Relaxed point defects in Zn2GeSiN4 (P21)

Each is one defect in a periodic cell, named by the atoms that it adds and removes. Nearby atoms may have rearranged, and its site needn't be the most stable one. Unless it was free, the lattice is the bulk crystal's, which may come from another functional.

V in place of one Zn atom (Ge8N32Si8VZn15, charge +3), loosely relaxed in r2SCAN:
64
Lattice="-5.3192 5.0975 -6.3381 -5.3192 -5.0975 -6.3381 -5.3658 5.0975 6.3457" pbc="T T T"
V -10.193 -0.038 -10.337
N -7.632 1.885 -8.766
Ge -7.551 0.055 -8.604
Zn -11.118 2.575 -8.619
N -8.587 -0.518 -7.192
Si -10.23 0.018 -7.083
Zn -8.478 2.575 -7.089
N -10.357 1.747 -6.945
N -5.594 -0.838 -5.709
N -10.993 4.298 -5.715
Si -5.748 -2.572 -5.632
Si -11.062 2.548 -5.555
Si -5.721 2.496 -5.56
N -5.552 4.34 -5.612
Zn -12.834 5.114 -5.623
Zn -7.592 5.134 -5.569
N -7.386 -3.064 -5.462
Zn -7.492 0.009 -5.542
N -12.735 2.06 -5.461
N -7.38 2.053 -5.465
N -4.823 -3.294 -4.175
N -10.198 2.032 -4.128
N -4.864 2.055 -4.113
Zn -10.265 -0.001 -3.981
Zn -4.924 -0.011 -3.967
Ge -8.415 2.559 -3.989
Zn -10.261 5.111 -3.981
N -8.357 -0.664 -3.889
N -8.349 4.416 -3.897
N -13.845 4.466 -3.837
N -2.319 1.881 -2.45
N -7.656 6.979 -2.463
N -7.657 1.879 -2.446
Zn -11.091 2.55 -2.377
Ge -7.639 5.138 -2.371
Zn -11.072 7.648 -2.352
Ge -7.602 0.021 -2.35
Ge -2.27 0.015 -2.333
Zn -5.761 2.492 -2.341
N -5.723 4.656 -2.338
N -5.806 -0.516 -2.211
N -11.161 4.585 -2.204
N -8.627 -0.518 -0.871
N -3.282 -0.51 -0.861
N -8.6 4.587 -0.887
Si -10.262 0.032 -0.797
Si -4.949 -0.003 -0.759
Zn -8.482 2.566 -0.77
Zn -3.158 2.552 -0.767
Si -10.272 5.086 -0.757
Zn -8.496 7.653 -0.774
N -5.035 1.746 -0.615
N -10.37 1.755 -0.632
N -10.371 6.839 -0.596
N -5.68 4.292 0.569
Si -5.74 2.544 0.762
Zn -7.543 5.11 0.772
N -7.408 2.019 0.878
N -4.881 2.053 2.207
Ge -3.098 2.584 2.337
Ge -8.437 7.594 2.344
Ge -8.363 2.56 2.36
N -8.391 4.404 2.46
N -5.853 4.577 4.172

V in place of one Zn atom (Ge8N32Si8VZn15, charge +1, atomic moments summing to 1.8 μB), relaxed in r2SCAN:
64
Lattice="-5.3192 5.0975 -6.3381 -5.3192 -5.0975 -6.3381 -5.3658 5.0975 6.3457" pbc="T T T"
V -10.243 -0.071 -10.313
N -7.633 1.881 -8.785
Ge -7.56 0.034 -8.654
Zn -11.073 2.552 -8.686
N -8.598 -0.513 -7.206
Si -10.254 0.002 -7.081
Zn -8.472 2.561 -7.103
N -10.353 1.745 -6.947
N -5.619 -0.816 -5.713
N -10.98 4.295 -5.721
N -5.619 4.298 -5.727
Si -5.723 -2.563 -5.585
Zn -7.509 0.004 -5.559
Si -11.059 2.546 -5.568
Si -5.723 2.528 -5.588
Zn -12.847 5.112 -5.583
Zn -7.537 5.116 -5.58
N -7.382 -3.063 -5.46
N -12.725 2.041 -5.46
N -7.382 2.038 -5.465
N -4.842 -3.133 -4.145
N -10.194 2.043 -4.13
N -4.861 2.091 -4.125
Zn -10.255 0.003 -3.978
Zn -4.923 0.017 -3.975
Ge -8.406 2.564 -3.994
Zn -10.249 5.098 -3.978
N -8.349 -0.675 -3.885
N -13.716 4.439 -3.868
N -8.332 4.422 -3.886
N -2.318 1.874 -2.452
N -7.662 1.871 -2.45
Zn -11.09 2.546 -2.361
N -7.658 6.976 -2.45
Zn -11.085 7.645 -2.359
Ge -7.598 0.015 -2.344
Ge -2.263 0.014 -2.343
Zn -5.766 2.527 -2.332
Ge -7.624 5.126 -2.33
N -5.805 -0.51 -2.21
N -11.152 4.584 -2.202
N -5.804 4.601 -2.215
N -8.625 -0.512 -0.874
N -3.281 -0.513 -0.869
N -8.623 4.579 -0.866
Si -10.283 0.006 -0.786
Si -4.946 -0.005 -0.762
Zn -8.491 2.554 -0.766
Zn -3.151 2.556 -0.767
Si -10.287 5.084 -0.754
Zn -8.493 7.657 -0.767
N -10.377 1.745 -0.617
N -5.033 1.743 -0.608
N -10.372 6.833 -0.608
N -5.662 4.292 0.612
Si -5.741 2.542 0.771
Zn -7.54 5.105 0.78
N -7.405 2.035 0.879
N -4.875 2.039 2.209
Ge -8.417 2.565 2.349
Ge -3.091 2.57 2.344
Ge -8.419 7.65 2.346
N -8.391 4.421 2.459
N -5.841 4.585 4.134

V in place of one Zn atom (Ge8N32Si8VZn15, charge -1, atomic moments summing to 3.2 μB), loosely relaxed in r2SCAN:
64
Lattice="-5.3192 5.0975 -6.3381 -5.3192 -5.0975 -6.3381 -5.3658 5.0975 6.3457" pbc="T T T"
V -10.404 -0.054 -10.281
N -7.63 1.887 -8.791
Ge -7.597 0.025 -8.685
Zn -11.061 2.527 -8.703
N -8.595 -0.509 -7.196
Si -10.255 -0.008 -7.052
Zn -8.466 2.562 -7.104
N -10.344 1.744 -6.936
N -5.639 4.243 -5.851
N -5.614 -0.805 -5.729
N -10.974 4.286 -5.73
Si -5.717 -2.558 -5.574
Zn -7.495 -0.004 -5.572
Si -11.063 2.542 -5.57
Si -5.723 2.535 -5.609
Zn -12.87 5.118 -5.562
N -7.391 -3.037 -5.48
N -12.724 2.026 -5.465
N -7.382 2.021 -5.464
Zn -7.476 5.114 -5.527
N -4.856 -3.027 -4.137
N -10.208 2.03 -4.13
N -4.864 2.092 -4.134
Zn -10.238 0.003 -3.973
Zn -4.907 0.019 -3.987
Ge -8.415 2.557 -3.997
Zn -10.278 5.092 -3.969
N -8.329 -0.675 -3.885
N -13.667 4.422 -3.887
N -8.394 4.404 -3.883
N -7.661 1.863 -2.453
N -2.325 1.874 -2.452
Zn -11.1 2.556 -2.356
Ge -7.574 5.124 -2.376
N -7.669 6.99 -2.43
Zn -11.088 7.648 -2.357
Ge -7.58 0.01 -2.341
Ge -2.252 0.019 -2.342
Zn -5.761 2.539 -2.328
N -5.787 -0.505 -2.208
N -11.163 4.586 -2.197
N -5.838 4.541 -2.063
N -8.612 -0.505 -0.881
N -3.263 -0.505 -0.856
N -8.618 4.588 -0.893
Si -10.279 -0.006 -0.795
Si -4.931 -0.011 -0.756
Zn -8.491 2.564 -0.771
Zn -3.155 2.565 -0.773
Si -10.28 5.08 -0.772
Zn -8.503 7.662 -0.756
N -10.378 1.743 -0.617
N -5.032 1.734 -0.593
N -10.374 6.819 -0.618
N -5.638 4.286 0.667
Si -5.736 2.542 0.785
Zn -7.532 5.095 0.757
N -7.402 2.045 0.88
N -4.867 2.032 2.217
Ge -8.44 2.574 2.347
Ge -3.076 2.565 2.346
Ge -8.418 7.677 2.342
N -8.371 4.439 2.454
N -5.824 4.597 4.097

V in place of one Zn atom (Ge8N32Si8VZn15, atomic moments summing to 2.6 μB), relaxed in r2SCAN:
64
Lattice="-5.3192 5.0975 -6.3381 -5.3192 -5.0975 -6.3381 -5.3658 5.0975 6.3457" pbc="T T T"
V -10.309 -0.138 -10.347
N -7.629 1.882 -8.787
Ge -7.576 0.026 -8.667
Zn -11.057 2.534 -8.701
N -8.597 -0.512 -7.196
Si -10.259 0 -7.062
Zn -8.472 2.559 -7.108
N -10.346 1.75 -6.937
N -5.674 4.264 -5.849
N -5.626 -0.807 -5.716
N -10.972 4.297 -5.723
Si -5.713 -2.562 -5.573
Zn -7.508 0 -5.562
Si -5.733 2.536 -5.616
Si -11.056 2.551 -5.566
Zn -12.862 5.115 -5.566
Zn -7.529 5.116 -5.587
N -7.381 -3.061 -5.463
N -12.719 2.034 -5.459
N -7.387 2.027 -5.466
N -4.856 -3.083 -4.136
N -10.189 2.055 -4.126
N -4.867 2.124 -4.136
Zn -10.238 0.014 -3.985
Zn -4.922 0.031 -3.979
Ge -8.398 2.569 -3.993
Zn -10.248 5.093 -3.97
N -8.337 -0.679 -3.882
N -13.663 4.426 -3.869
N -8.319 4.428 -3.877
N -2.322 1.869 -2.451
Ge -2.258 0.012 -2.354
N -7.661 1.87 -2.447
Zn -11.097 2.552 -2.356
N -7.657 6.974 -2.44
Zn -11.087 7.649 -2.362
Ge -7.592 0.014 -2.341
Zn -5.765 2.554 -2.32
Ge -7.606 5.12 -2.307
N -5.802 -0.503 -2.209
N -11.149 4.586 -2.198
N -5.832 4.585 -2.114
N -8.624 -0.511 -0.878
N -3.281 -0.512 -0.878
N -8.629 4.574 -0.854
Si -10.29 0.001 -0.81
Si -4.944 -0.003 -0.763
Zn -8.494 2.549 -0.758
Zn -3.151 2.561 -0.768
Si -10.288 5.08 -0.757
Zn -8.493 7.658 -0.761
N -10.382 1.745 -0.62
N -5.032 1.743 -0.599
N -10.368 6.824 -0.617
N -5.647 4.291 0.651
Si -5.738 2.544 0.784
Zn -7.533 5.097 0.784
N -7.403 2.04 0.886
N -4.866 2.03 2.214
Ge -3.081 2.564 2.349
Ge -8.412 7.669 2.348
Ge -8.443 2.558 2.352
N -8.394 4.424 2.456
N -5.83 4.598 4.085

V in place of one Zn atom (Ge20N80Si20VZn39, charge +2, atomic moments summing to 0.9 μB), relaxed in r2SCAN:
160
Lattice="0.0466 0 -12.6838 -5.3192 10.195 -6.3381 10.6618 5.0975 6.3343" pbc="T T T"
Ge -3.008 7.617 -16.674
V -4.871 10.116 -16.657
N -3.056 9.537 -16.565
N -2.265 6.981 -15.125
Ge -2.205 5.111 -15.021
Ge -2.192 10.23 -14.993
N -0.428 9.673 -14.91
N -3.221 9.671 -13.556
N 2.106 9.672 -13.567
Si 0.447 10.184 -13.455
Zn 2.226 12.741 -13.467
Si 0.459 5.077 -13.442
Zn -3.095 7.637 -13.43
Si -4.862 10.209 -13.425
N 0.357 6.823 -13.287
N 0.349 11.93 -13.303
N -0.242 4.253 -12.052
N -0.264 9.38 -12.083
N 5.148 14.52 -12.015
Si -0.373 2.519 -11.947
Zn -2.135 5.099 -11.912
Si -0.351 7.633 -11.915
Zn -2.129 10.197 -11.897
Zn 3.19 10.197 -11.926
Si 4.983 12.708 -11.919
N -2.014 7.119 -11.802
N 3.327 7.124 -11.808
N 3.324 12.245 -11.818
N 0.529 1.862 -10.506
N 0.514 7.136 -10.475
N 0.513 12.231 -10.481
N 5.844 12.27 -10.464
Ge 2.334 2.549 -10.337
Zn 0.454 5.11 -10.322
Ge -3.038 7.656 -10.336
Ge 2.306 7.662 -10.342
Zn -4.892 10.191 -10.322
Zn 0.456 10.187 -10.333
Zn 5.787 10.178 -10.324
Ge 2.296 12.751 -10.34
N 2.344 4.393 -10.236
N -2.988 9.514 -10.231
N 2.366 9.522 -10.236
N 3.051 1.873 -8.783
N -2.288 6.967 -8.791
N 3.047 6.964 -8.796
N 3.047 12.074 -8.792
Zn -0.413 2.569 -8.654
Zn 4.974 2.559 -8.708
Ge -2.234 5.113 -8.689
Ge 3.108 5.108 -8.691
Zn -0.378 7.647 -8.701
Zn 4.954 7.648 -8.703
Ge -2.222 10.21 -8.699
Ge 3.103 10.206 -8.684
Zn 4.942 12.692 -8.681
N -0.437 4.574 -8.555
N 4.901 4.59 -8.56
N -0.439 9.683 -8.553
N 4.899 9.695 -8.551
N 4.946 14.841 -8.624
N 2.089 4.581 -7.22
N 7.433 4.576 -7.223
N -3.25 9.677 -7.218
N 2.083 9.675 -7.214
N 7.436 9.683 -7.217
Zn 2.229 2.575 -7.092
Si 0.428 5.092 -7.106
Si 5.76 5.093 -7.115
Zn 2.217 7.647 -7.107
Zn -3.12 7.65 -7.118
Zn 7.546 7.658 -7.128
Si -4.892 10.214 -7.141
Si 0.423 10.191 -7.112
Si 5.769 10.187 -7.111
Zn 2.208 12.741 -7.104
N 0.339 1.746 -6.954
N 0.324 6.837 -6.951
N 5.676 6.839 -6.957
N 0.329 11.937 -6.955
N 5.679 11.944 -6.959
N 5.047 14.489 -5.767
N -0.285 4.292 -5.73
N 5.056 4.286 -5.739
N -0.3 9.391 -5.729
N 5.06 9.39 -5.736
Si -0.38 2.548 -5.568
Si 4.965 2.539 -5.584
Zn -2.164 5.101 -5.576
Zn 3.171 5.104 -5.575
Zn 8.454 5.116 -5.596
Si -0.372 7.64 -5.572
Si 4.962 7.641 -5.581
Zn -2.15 10.205 -5.609
Zn 3.176 10.2 -5.576
Si 4.961 12.738 -5.581
N 3.303 2.024 -5.469
N -2.048 7.146 -5.463
N 3.302 7.126 -5.47
N 8.639 7.116 -5.475
N 3.302 12.229 -5.471
N 0.491 2.031 -4.141
N 0.49 7.137 -4.136
N 5.831 7.137 -4.139
N 0.491 12.234 -4.135
N 5.829 12.242 -4.144
Ge 2.283 2.562 -3.998
Zn 0.438 5.098 -3.979
Zn 5.757 5.099 -3.997
Ge 2.286 7.658 -3.997
Ge 7.61 7.672 -4.006
Zn 0.447 10.198 -3.993
Zn 5.768 10.198 -3.99
Ge 2.284 12.759 -3.997
N 2.341 4.416 -3.892
N 7.69 4.417 -3.908
N 2.341 9.515 -3.895
N 7.682 9.52 -3.9
N 3.03 1.868 -2.454
N 3.029 6.968 -2.451
N 8.371 6.973 -2.461
N 3.029 12.065 -2.453
Zn -0.41 2.556 -2.381
Zn 4.935 2.551 -2.365
Ge 8.383 5.126 -2.361
Zn -0.385 7.628 -2.352
Zn 4.932 7.651 -2.358
Ge 3.085 10.207 -2.351
Zn 4.93 12.732 -2.37
Ge 3.091 5.112 -2.349
N -0.464 4.586 -2.198
N 4.886 4.589 -2.214
N 4.881 9.694 -2.21
N 4.869 14.771 -2.188
N 2.073 4.573 -0.875
N 7.419 4.578 -0.882
N 7.41 9.688 -0.88
Zn 2.21 2.564 -0.78
Si 5.742 5.095 -0.772
Zn 2.196 7.644 -0.764
Zn 7.53 7.665 -0.764
Si 5.744 10.191 -0.77
N 0.315 1.747 -0.628
N 5.66 6.842 -0.614
N 5.657 11.95 -0.606
N 5.038 4.29 0.605
N 5.032 9.396 0.608
Si 4.951 2.544 0.762
Zn 3.15 5.102 0.766
Zn 8.487 5.117 0.766
Si 4.941 7.641 0.763
N 3.281 2.018 0.873
N 8.621 7.137 0.868
N 5.81 7.147 2.204
Zn 5.755 5.108 2.349
Ge 7.597 7.672 2.338
N 7.663 4.423 2.444
N 7.658 9.535 2.446
N 8.349 6.973 3.882
Ge 8.4 5.118 3.988

V in place of one Zn atom (Ge8N32Si8VZn15, charge +3), loosely relaxed in HSE06:
64
Lattice="-5.3192 5.0975 -6.3381 -5.3192 -5.0975 -6.3381 -5.3658 5.0975 6.3457" pbc="T T T"
V -10.187 -0.031 -10.337
N -7.637 1.88 -8.773
Ge -7.556 0.06 -8.6
Zn -11.128 2.577 -8.606
N -8.589 -0.511 -7.198
Si -10.23 0.019 -7.089
Zn -8.476 2.573 -7.087
N -10.361 1.744 -6.94
N -5.589 -0.847 -5.714
N -10.99 4.295 -5.718
Si -5.749 -2.577 -5.636
Si -11.059 2.548 -5.552
N -5.527 4.342 -5.589
Zn -12.83 5.115 -5.632
Zn -7.599 5.134 -5.569
N -7.385 -3.06 -5.452
Zn -7.49 0.01 -5.544
N -12.734 2.068 -5.45
N -7.376 2.063 -5.455
Si -5.716 2.492 -5.549
N -4.808 -3.312 -4.188
N -10.19 2.037 -4.132
N -4.855 2.046 -4.114
Zn -10.262 -0.004 -3.985
Zn -4.919 -0.023 -3.968
Ge -8.413 2.563 -3.987
Zn -10.259 5.115 -3.983
N -8.351 -0.666 -3.884
N -8.346 4.413 -3.891
N -13.868 4.466 -3.823
N -7.663 1.875 -2.452
N -2.327 1.875 -2.457
N -7.664 6.977 -2.468
Ge -7.606 0.024 -2.351
Zn -11.096 2.548 -2.379
N -5.718 4.675 -2.358
Ge -7.639 5.143 -2.378
Ge -2.273 0.015 -2.333
Zn -5.762 2.483 -2.344
Zn -11.074 7.646 -2.347
N -5.816 -0.512 -2.206
N -11.172 4.593 -2.202
N -8.629 -0.513 -0.878
N -3.286 -0.505 -0.868
N -8.602 4.595 -0.901
Si -10.261 0.032 -0.794
Si -4.952 -0.005 -0.761
Zn -8.482 2.567 -0.769
Zn -3.161 2.55 -0.765
Si -10.274 5.084 -0.759
Zn -8.5 7.65 -0.769
N -5.039 1.742 -0.613
N -10.373 1.752 -0.632
N -10.375 6.836 -0.586
N -5.679 4.289 0.555
Si -5.737 2.544 0.76
Zn -7.544 5.106 0.765
N -7.403 2.024 0.883
N -4.874 2.063 2.203
Ge -3.097 2.59 2.339
Ge -8.44 7.591 2.345
Ge -8.354 2.557 2.358
N -8.382 4.394 2.466
N -5.863 4.581 4.185

V in place of one Zn atom (Ge8N32Si8VZn15, charge +2, atomic moments summing to 1 μB), loosely relaxed in HSE06:
64
Lattice="-5.3192 5.0975 -6.3381 -5.3192 -5.0975 -6.3381 -5.3658 5.0975 6.3457" pbc="T T T"
V -10.229 -0.064 -10.31
N -7.642 1.872 -8.784
Ge -7.566 0.042 -8.646
Zn -11.102 2.567 -8.649
N -8.591 -0.511 -7.214
Si -10.235 0.017 -7.086
Zn -8.473 2.564 -7.096
N -10.36 1.747 -6.94
N -5.598 -0.833 -5.714
N -10.982 4.296 -5.723
Si -5.735 -2.574 -5.598
Zn -7.496 0.004 -5.558
Si -11.062 2.55 -5.558
Si -5.722 2.517 -5.568
N -5.546 4.327 -5.65
Zn -12.842 5.111 -5.598
Zn -7.561 5.124 -5.575
N -7.384 -3.061 -5.451
N -7.378 2.053 -5.457
N -12.73 2.053 -5.448
N -4.827 -3.233 -4.167
N -10.19 2.044 -4.133
N -4.855 2.085 -4.12
Zn -10.259 -0.002 -3.98
Zn -4.916 0.006 -3.974
Ge -8.409 2.561 -3.989
Zn -10.251 5.107 -3.982
N -8.346 -0.673 -3.885
N -13.798 4.442 -3.863
N -8.332 4.412 -3.89
N -7.662 1.871 -2.453
N -2.324 1.867 -2.456
N -7.664 6.973 -2.46
Ge -7.601 0.019 -2.351
Zn -11.096 2.545 -2.365
Ge -7.64 5.136 -2.359
Zn -11.087 7.644 -2.353
Ge -2.269 0.011 -2.343
Zn -5.765 2.506 -2.338
N -5.762 4.663 -2.291
N -5.81 -0.506 -2.208
N -11.169 4.592 -2.201
N -8.621 -0.509 -0.881
N -3.279 -0.508 -0.871
N -8.611 4.587 -0.89
Si -10.264 0.021 -0.789
Si -4.945 -0.003 -0.762
Zn -3.155 2.55 -0.764
Zn -8.488 2.556 -0.765
Si -10.28 5.084 -0.759
Zn -8.496 7.653 -0.764
N -10.378 1.748 -0.618
N -5.041 1.745 -0.608
N -10.378 6.835 -0.592
N -5.666 4.292 0.576
Si -5.744 2.546 0.768
Zn -7.543 5.102 0.775
N -7.407 2.033 0.886
N -4.872 2.055 2.203
Ge -3.093 2.58 2.344
Ge -8.399 2.552 2.355
Ge -8.423 7.627 2.353
N -8.389 4.399 2.465
N -5.853 4.586 4.166

V in place of one Zn atom (Ge8N32Si8VZn15, charge +1, atomic moments summing to 1.8 μB), relaxed in HSE06:
64
Lattice="-5.3192 5.0975 -6.3381 -5.3192 -5.0975 -6.3381 -5.3658 5.0975 6.3457" pbc="T T T"
V -10.243 -0.075 -10.311
N -7.641 1.874 -8.791
Ge -7.564 0.034 -8.661
Zn -11.078 2.553 -8.684
N -8.598 -0.509 -7.218
Si -10.254 0.002 -7.086
Zn -8.474 2.557 -7.101
N -10.359 1.742 -6.942
N -5.612 -0.82 -5.717
N -10.976 4.292 -5.727
N -5.609 4.3 -5.723
Si -5.721 -2.565 -5.579
Zn -7.506 0.002 -5.564
Si -11.058 2.546 -5.565
Si -5.724 2.531 -5.584
Zn -12.845 5.108 -5.583
Zn -7.539 5.111 -5.585
N -7.379 -3.061 -5.45
N -12.723 2.045 -5.451
N -7.38 2.042 -5.458
N -4.833 -3.139 -4.148
N -10.186 2.05 -4.133
N -4.852 2.102 -4.129
Zn -10.251 0.002 -3.981
Zn -4.916 0.018 -3.976
Ge -8.402 2.566 -3.992
Zn -10.247 5.098 -3.981
N -8.342 -0.679 -3.881
N -13.724 4.434 -3.862
N -8.327 4.417 -3.882
N -7.667 1.867 -2.454
N -2.325 1.869 -2.457
N -7.663 6.97 -2.455
Zn -11.095 2.545 -2.358
Zn -11.091 7.645 -2.356
Ge -7.603 0.017 -2.345
Ge -2.267 0.016 -2.348
Zn -5.769 2.527 -2.33
Ge -7.625 5.127 -2.336
N -5.815 -0.502 -2.207
N -11.161 4.592 -2.197
N -5.808 4.613 -2.218
N -8.627 -0.509 -0.881
N -3.283 -0.509 -0.88
N -8.624 4.583 -0.878
Si -10.283 0.006 -0.787
Si -4.947 -0.005 -0.765
Zn -8.492 2.551 -0.762
Zn -3.152 2.553 -0.763
Si -10.286 5.085 -0.756
Zn -8.495 7.654 -0.763
N -10.381 1.742 -0.609
N -5.037 1.741 -0.603
N -10.377 6.831 -0.6
N -5.656 4.289 0.604
Si -5.74 2.543 0.774
Zn -7.538 5.101 0.774
N -7.403 2.038 0.888
N -4.868 2.046 2.207
Ge -8.417 2.564 2.35
Ge -3.087 2.572 2.346
Ge -8.415 7.652 2.349
N -8.384 4.414 2.462
N -5.849 4.592 4.139

V in place of one Zn atom (Ge8N32Si8VZn15, atomic moments summing to 2.6 μB), relaxed in HSE06:
64
Lattice="-5.3192 5.0975 -6.3381 -5.3192 -5.0975 -6.3381 -5.3658 5.0975 6.3457" pbc="T T T"
V -10.302 -0.137 -10.337
N -7.639 1.878 -8.794
Ge -7.581 0.028 -8.675
Zn -11.06 2.533 -8.7
N -8.599 -0.51 -7.211
Si -10.26 -0.002 -7.07
Zn -8.474 2.555 -7.105
N -10.351 1.745 -6.933
N -5.667 4.265 -5.845
N -5.624 -0.808 -5.721
N -10.966 4.293 -5.729
Si -5.713 -2.56 -5.568
Zn -7.509 -0.004 -5.568
Si -5.733 2.54 -5.613
Si -11.055 2.55 -5.565
Zn -12.86 5.112 -5.567
Zn -7.529 5.111 -5.595
N -7.378 -3.059 -5.452
N -12.717 2.035 -5.453
N -7.385 2.03 -5.458
N -4.85 -3.078 -4.141
N -10.181 2.064 -4.129
N -4.857 2.137 -4.139
Zn -10.235 0.014 -3.983
Zn -4.916 0.029 -3.98
Ge -8.393 2.57 -3.991
Zn -10.243 5.091 -3.972
N -8.332 -0.686 -3.878
N -13.656 4.418 -3.868
N -8.308 4.421 -3.874
N -7.667 1.863 -2.453
N -2.329 1.864 -2.456
Ge -2.26 0.015 -2.358
Zn -11.102 2.555 -2.353
N -7.661 6.966 -2.446
Zn -11.095 7.651 -2.359
Ge -7.597 0.014 -2.343
Zn -5.77 2.55 -2.316
Ge -7.61 5.12 -2.31
N -5.811 -0.496 -2.205
N -11.159 4.596 -2.193
N -5.842 4.587 -2.113
N -8.626 -0.507 -0.885
N -3.283 -0.509 -0.89
N -8.633 4.578 -0.865
Si -10.291 0.002 -0.805
Si -4.944 -0.003 -0.766
Zn -8.495 2.546 -0.757
Zn -3.151 2.557 -0.764
Si -10.29 5.082 -0.758
Zn -8.494 7.655 -0.758
N -10.385 1.744 -0.613
N -5.035 1.741 -0.592
N -10.374 6.824 -0.61
N -5.636 4.29 0.646
Si -5.737 2.545 0.788
Zn -7.529 5.092 0.778
N -7.401 2.045 0.894
N -4.86 2.036 2.213
Ge -8.405 7.671 2.349
Ge -8.444 2.56 2.351
Ge -3.08 2.563 2.352
N -8.386 4.419 2.459
N -5.836 4.609 4.094

V in place of one Zn atom (Ge8N32Si8VZn15, charge -1, atomic moments summing to 3.2 μB), relaxed in HSE06:
64
Lattice="-5.3192 5.0975 -6.3381 -5.3192 -5.0975 -6.3381 -5.3658 5.0975 6.3457" pbc="T T T"
V -10.401 -0.042 -10.267
N -7.64 1.88 -8.798
Ge -7.606 0.025 -8.691
Zn -11.064 2.521 -8.706
N -8.596 -0.505 -7.206
Si -10.257 -0.011 -7.058
Zn -8.468 2.562 -7.099
N -10.351 1.739 -6.932
N -5.631 4.237 -5.85
N -5.61 -0.802 -5.739
N -10.975 4.283 -5.738
Si -5.713 -2.554 -5.569
Zn -7.493 -0.008 -5.575
Si -11.066 2.542 -5.568
Si -5.723 2.537 -5.604
Zn -12.876 5.115 -5.566
N -7.39 -3.022 -5.473
N -12.725 2.028 -5.46
N -7.382 2.024 -5.454
Zn -7.455 5.115 -5.505
N -4.844 -3.002 -4.14
N -10.201 2.037 -4.133
N -4.853 2.092 -4.14
Zn -10.237 0.003 -3.97
Zn -4.899 0.01 -3.989
Ge -8.415 2.554 -3.996
Zn -10.283 5.088 -3.972
N -8.324 -0.681 -3.878
N -13.641 4.404 -3.886
N -8.408 4.39 -3.877
N -7.668 1.856 -2.46
N -2.332 1.867 -2.456
Zn -11.107 2.559 -2.352
Ge -7.564 5.124 -2.397
N -7.674 6.983 -2.441
Zn -11.094 7.65 -2.352
Ge -7.583 0.01 -2.342
Ge -2.252 0.021 -2.341
Zn -5.765 2.533 -2.329
N -5.796 -0.498 -2.203
N -11.179 4.597 -2.193
N -5.847 4.533 -2.054
N -8.613 -0.505 -0.89
N -3.263 -0.498 -0.863
N -8.619 4.596 -0.911
Si -10.279 -0.007 -0.788
Si -4.931 -0.01 -0.757
Zn -8.493 2.568 -0.772
Zn -3.157 2.561 -0.77
Si -10.279 5.082 -0.779
Zn -8.504 7.653 -0.759
N -10.381 1.741 -0.61
N -5.036 1.733 -0.588
N -10.379 6.818 -0.614
N -5.628 4.287 0.666
Zn -7.532 5.089 0.746
Si -5.735 2.543 0.788
N -7.401 2.05 0.887
N -4.862 2.036 2.214
Ge -8.437 2.577 2.348
Ge -3.076 2.567 2.346
Ge -8.414 7.674 2.344
N -8.356 4.433 2.461
N -5.829 4.608 4.105
